Relaxed structures: I4/mmm TiGa3(001) on P-3m1 SiTe2(01-11)

4 cells of TiGa3(001) on 2 of SiTe2(01-11), with [100] along [2-1-10]; the film is strained by +0.9% and +0.4% in the plane and −0.3% along its normal. The learned potential PET-MAD placed the film on the substrate, for up to three pairs of terminations. DFT then relaxed up to 6 Å on each side of the interface, with the rest of the substrate held and the rest of the film rigid, and the same atoms of each slab alone.

The interface (36 Ga, 8 Si, 16 Te and 12 Ti atoms), relaxed in r2SCAN+rVV10:
72
Lattice="3.7859 0 0 0 15.0671 0 0 0 36" pbc="T T F"
Te 3.124 6.148 6.56
Te 1.231 13.681 6.56
Te 0.557 2.462 7.501
Te 2.45 9.995 7.501
Si 1.236 4.878 7.651
Si 3.129 12.412 7.651
Te 1.83 4.929 10.117
Te 3.723 12.463 10.117
Si 0.124 2.827 10.24
Si 2.017 10.361 10.24
Te 1.963 0.957 10.481
Te 0.07 8.491 10.481
Si 2.036 1.593 12.935
Si 0.109 8.839 13.084
Te 1.992 10.739 13.053
Te 0.146 3.304 13.18
Te 2 6.918 13.828
Te 1.946 14.452 14.014
Te 0.081 9.239 16.401
Te 0.075 1.711 16.484
Te 0.078 5.117 16.463
Si 1.97 7.216 16.482
Te 0.076 12.61 16.458
Si 1.967 14.741 16.599
Ti 0.073 7.176 18.519
Ti 0.074 14.689 18.528
Ti 0.076 3.408 18.689
Ti 0.075 10.908 18.669
Ga 1.968 1.557 18.923
Ga 1.969 5.261 18.873
Ga 1.967 9.077 18.881
Ga 1.968 12.757 18.863
Ga 0.076 1.522 20.887
Ga 1.97 3.422 20.924
Ga 0.076 5.305 20.877
Ga 1.97 7.173 20.889
Ga 0.077 9.046 20.874
Ga 1.97 10.932 20.914
Ga 0.076 12.827 20.864
Ga 1.969 14.696 20.889
Ti 1.969 1.517 22.989
Ti 1.969 5.303 22.991
Ti 1.969 9.052 22.992
Ti 1.969 12.83 22.984
Ga 0.076 3.412 23.103
Ga 0.076 7.178 23.084
Ga 0.076 10.942 23.094
Ga 0.076 14.707 23.085
Ga 0.078 1.527 25.198
Ga 1.969 3.411 25.198
Ga 0.078 5.294 25.198
Ga 1.969 7.177 25.198
Ga 0.078 9.061 25.198
Ga 1.969 10.944 25.198
Ga 0.078 12.828 25.198
Ga 1.969 14.711 25.198
Ti 0.077 3.404 27.29
Ti 0.077 7.171 27.29
Ti 0.077 10.938 27.29
Ti 0.077 14.705 27.29
Ga 1.973 1.523 27.392
Ga 1.973 5.29 27.392
Ga 1.973 9.057 27.392
Ga 1.973 12.823 27.392
Ga 0.078 1.53 29.512
Ga 1.968 3.413 29.52
Ga 0.078 5.296 29.512
Ga 1.968 7.18 29.52
Ga 0.078 9.063 29.512
Ga 1.968 10.946 29.52
Ga 0.078 12.83 29.512
Ga 1.968 14.713 29.52

The slab of P-3m1 SiTe2(01-11) alone (8 Si and 16 Te atoms), relaxed in r2SCAN+rVV10:
24
Lattice="3.7859 0 0 0 15.0671 0 0 0 24" pbc="T T F"
Te 3.124 6.148 6.526
Te 1.231 13.681 6.526
Te 0.557 2.462 7.467
Te 2.45 9.995 7.467
Si 1.236 4.878 7.617
Si 3.129 12.412 7.617
Te 1.83 4.929 10.083
Te 3.723 12.463 10.083
Si 0.124 2.827 10.206
Si 2.017 10.361 10.206
Te 1.963 0.957 10.447
Te 0.07 8.491 10.447
Si 2.008 1.52 12.942
Te 1.953 10.763 12.882
Si 0.08 8.889 13.16
Te 0.125 3.183 13.331
Te 2.101 6.839 13.336
Te 1.778 14.422 14.139
Si 2.654 7.014 15.815
Te 3.358 9.405 15.846
Si 1.605 15.017 16.579
Te 0.767 5.739 16.899
Te 3.494 1.456 17.284
Te 1.506 12.681 17.365

The strained slab of I4/mmm TiGa3(001) alone (36 Ga and 12 Ti atoms), relaxed in r2SCAN+rVV10:
48
Lattice="3.7859 0 0 0 15.0671 0 0 0 25.6" pbc="T T F"
Ga 1.971 1.537 7.233
Ga 1.971 5.314 7.242
Ga 1.971 9.107 7.238
Ga 1.971 12.863 7.225
Ti 0.079 3.423 7.582
Ti 0.078 7.213 7.579
Ti 0.077 10.987 7.587
Ti 0.078 14.732 7.591
Ga 0.079 1.563 9.623
Ga 1.972 3.452 9.623
Ga 0.079 5.325 9.605
Ga 1.971 7.199 9.617
Ga 0.079 9.081 9.613
Ga 1.971 10.959 9.633
Ga 0.079 12.853 9.63
Ga 1.972 14.744 9.639
Ga 0.077 3.442 11.77
Ga 0.077 7.205 11.768
Ga 0.077 10.971 11.773
Ga 0.077 14.741 11.775
Ti 1.97 1.559 11.856
Ti 1.97 5.324 11.854
Ti 1.97 9.087 11.855
Ti 1.97 12.856 11.857
Ga 0.077 1.56 14.015
Ga 1.968 3.444 14.014
Ga 0.077 5.327 14.015
Ga 1.968 7.21 14.014
Ga 0.077 9.094 14.015
Ga 1.968 10.977 14.014
Ga 0.077 12.861 14.015
Ga 1.968 14.744 14.014
Ti 0.076 3.437 16.106
Ti 0.076 7.204 16.106
Ti 0.076 10.971 16.106
Ti 0.076 14.738 16.106
Ga 1.972 1.556 16.209
Ga 1.972 5.323 16.209
Ga 1.972 9.089 16.209
Ga 1.972 12.856 16.209
Ga 0.077 1.562 18.329
Ga 1.967 3.446 18.336
Ga 0.077 5.329 18.329
Ga 1.967 7.213 18.336
Ga 0.077 9.096 18.329
Ga 1.967 10.979 18.336
Ga 0.077 12.863 18.329
Ga 1.967 14.746 18.336

The interface (36 Ga, 8 Si, 16 Te and 12 Ti atoms), relaxed in r2SCAN+rVV10:
72
Lattice="3.7859 0 0 0 15.0671 0 0 0 36" pbc="T T F"
Te 3.124 6.148 6.518
Te 1.231 13.681 6.518
Te 0.557 2.462 7.459
Te 2.45 9.995 7.459
Si 1.236 4.878 7.608
Si 3.129 12.412 7.608
Te 1.83 4.929 10.075
Te 3.723 12.463 10.075
Si 0.124 2.827 10.198
Si 2.017 10.361 10.198
Te 1.963 0.957 10.438
Te 0.07 8.491 10.438
Te 1.918 10.865 12.828
Te 0.059 3.325 12.909
Si 1.98 1.382 13.029
Si 0.063 8.94 13.077
Te 0.089 14.531 13.504
Te 1.926 7.032 14.134
Te 0.035 10.058 15.995
Te 1.957 1.708 16.164
Te 1.955 12.88 16.198
Si 0.07 14.822 16.157
Si 1.927 8.311 16.35
Te 0.053 4.957 16.976
Ga 1.95 1.166 18.817
Ga 1.949 8.49 18.835
Ga 0.058 10.476 18.787
Ga 1.949 12.445 18.807
Ga 0.057 14.383 18.83
Ga 0.056 2.936 18.991
Ga 1.948 4.862 19.002
Ga 0.054 6.801 19.006
Ti 1.951 10.497 20.766
Ga 0.057 12.41 20.939
Ti 1.95 14.305 20.877
Ti 1.949 2.98 20.952
Ti 1.948 6.743 20.978
Ga 0.057 1.078 21.069
Ga 0.055 4.864 21.081
Ga 0.057 8.652 21.074
Ga 1.949 1.105 23.118
Ga 0.056 2.988 23.142
Ga 1.948 4.869 23.138
Ga 0.055 6.751 23.144
Ga 1.949 8.637 23.12
Ga 0.056 10.537 23.096
Ga 1.95 12.402 23.078
Ga 0.057 14.271 23.105
Ti 0.055 1.106 25.262
Ga 1.95 2.989 25.343
Ti 0.055 4.872 25.262
Ga 1.95 6.756 25.343
Ti 0.055 8.639 25.262
Ga 1.95 10.523 25.343
Ti 0.055 12.406 25.262
Ga 1.95 14.29 25.343
Ga 1.957 1.105 27.49
Ga 0.059 2.989 27.488
Ga 1.957 4.871 27.49
Ga 0.059 6.756 27.488
Ga 1.957 8.638 27.49
Ga 0.059 10.522 27.488
Ga 1.957 12.405 27.49
Ga 0.059 14.289 27.488
Ti 1.955 2.982 29.538
Ti 1.955 6.748 29.538
Ti 1.955 10.515 29.538
Ti 1.955 14.282 29.538
Ga 0.059 1.094 29.719
Ga 0.059 4.861 29.719
Ga 0.059 8.627 29.719
Ga 0.059 12.394 29.719

The strained slab of I4/mmm TiGa3(001) alone (36 Ga and 12 Ti atoms), relaxed in r2SCAN+rVV10:
48
Lattice="3.7859 0 0 0 15.0671 0 0 0 24" pbc="T T F"
Ga 1.943 1.17 6.558
Ga 0.05 3.054 6.565
Ga 1.943 4.937 6.559
Ga 0.05 6.82 6.565
Ga 1.943 8.704 6.558
Ga 0.05 10.587 6.564
Ga 1.943 12.471 6.558
Ga 0.05 14.354 6.564
Ga 0.05 1.17 8.693
Ti 1.943 3.053 8.697
Ga 0.05 4.936 8.695
Ti 1.943 6.82 8.697
Ga 0.05 8.704 8.694
Ti 1.943 10.587 8.697
Ga 0.05 12.47 8.694
Ti 1.943 14.354 8.697
Ga 1.943 1.169 10.839
Ga 0.05 3.053 10.846
Ga 1.943 4.936 10.84
Ga 0.05 6.82 10.846
Ga 1.943 8.703 10.84
Ga 0.05 10.586 10.846
Ga 1.943 12.47 10.84
Ga 0.05 14.353 10.846
Ti 0.049 1.17 13
Ti 0.049 4.936 13
Ti 0.049 8.703 13
Ti 0.049 12.47 13
Ga 1.943 3.053 13.081
Ga 1.943 6.82 13.081
Ga 1.943 10.587 13.081
Ga 1.943 14.354 13.081
Ga 1.95 1.168 15.228
Ga 0.053 3.053 15.226
Ga 1.95 4.935 15.228
Ga 0.053 6.819 15.226
Ga 1.95 8.702 15.228
Ga 0.053 10.586 15.226
Ga 1.95 12.469 15.228
Ga 0.053 14.353 15.226
Ti 1.948 3.045 17.276
Ti 1.948 6.812 17.276
Ti 1.948 10.579 17.276
Ti 1.948 14.346 17.276
Ga 0.052 1.158 17.457
Ga 0.052 4.925 17.457
Ga 0.052 8.691 17.457
Ga 0.052 12.458 17.457
